Relaxed surfaces of MoIr (Pmma)

Miller indices refer to the conventional cell with roughly a = 4.4 Å, b = 2.7 Å, c = 4.8 Å. A slab's termination, or an adsorbate's site, needn't be the most stable one. Unless it was free, the lattice is the bulk crystal's, which may come from another functional.

A (100) slab (8 Ir and 8 Mo atoms), relaxed in LDA:
16
Lattice="2.7322 0 0 0 4.7689 0 0 0 29.9352" pbc="T T F"
Ir 1.366 3.201 7.346
Mo 0 0.782 7.393
Mo 0 3.934 9.44
Ir 1.366 1.518 9.477
Mo 0 0.798 11.72
Ir 1.366 3.204 11.656
Mo 0 3.951 13.845
Ir 1.366 1.552 13.879
Mo 0 0.818 16.09
Ir 1.366 3.217 16.056
Mo 0 3.971 18.215
Ir 1.366 1.565 18.279
Mo 0 0.834 20.495
Ir 1.366 3.251 20.459
Mo 0 3.987 22.543
Ir 1.366 1.567 22.589

A (001) slab (6 Ir and 6 Mo atoms), relaxed in LDA:
12
Lattice="2.7322 0 0 0 4.3872 0 0 0 27.2187" pbc="T T F"
Ir 1.366 3.29 7.374
Mo 0 1.097 8.042
Mo 0 3.29 9.65
Ir 1.366 1.097 10.378
Ir 1.366 3.29 12.052
Mo 0 1.097 12.803
Mo 0 3.29 14.416
Ir 1.366 1.097 15.167
Ir 1.366 3.29 16.841
Mo 0 1.097 17.569
Mo 0 3.29 19.177
Ir 1.366 1.097 19.845

A (011) slab (14 Ir and 14 Mo atoms), relaxed in LDA:
28
Lattice="4.3872 0 0 0 5.4961 0 0 0 29.6332" pbc="T T F"
Mo 3.29 0.597 7.434
Ir 3.29 3.385 7.417
Ir 1.097 4.918 8.09
Mo 1.097 2.123 8.161
Ir 3.29 1.983 9.671
Mo 3.29 4.795 9.652
Mo 1.097 0.682 10.463
Ir 1.097 3.449 10.48
Ir 3.29 0.669 12.033
Mo 3.29 3.422 12.071
Ir 1.097 2.114 12.856
Mo 1.097 4.854 12.863
Mo 3.29 2.079 14.412
Ir 3.29 4.803 14.41
Ir 1.097 0.756 15.223
Mo 1.097 3.481 15.221
Mo 3.29 0.706 16.77
Ir 3.29 3.445 16.777
Mo 1.097 2.137 17.562
Ir 1.097 4.891 17.6
Ir 3.29 2.111 19.153
Mo 3.29 4.877 19.17
Mo 1.097 0.764 19.981
Ir 1.097 3.577 19.962
Ir 3.29 0.641 21.544
Mo 3.29 3.437 21.472
Ir 1.097 2.174 22.216
Mo 1.097 4.963 22.199

A (101) slab (10 Ir and 10 Mo atoms), relaxed in LDA:
20
Lattice="2.7322 0 0 0 6.4799 0 0 0 30.2111" pbc="T T F"
Mo 0 6.39 7.526
Ir 1.366 1.916 8.471
Ir 1.366 4.6 8.839
Mo 0 0.116 9.987
Mo 0 2.858 10.574
Ir 1.366 4.861 11.628
Ir 1.366 1.095 12.111
Mo 0 3.1 13.235
Mo 0 5.804 13.758
Ir 1.366 1.344 14.863
Ir 1.366 4.057 15.348
Mo 0 6.077 16.453
Mo 0 2.301 16.976
Ir 1.366 4.306 18.1
Ir 1.366 0.541 18.583
Mo 0 2.543 19.637
Mo 0 5.286 20.224
Ir 1.366 0.802 21.372
Ir 1.366 3.485 21.74
Mo 0 5.491 22.685
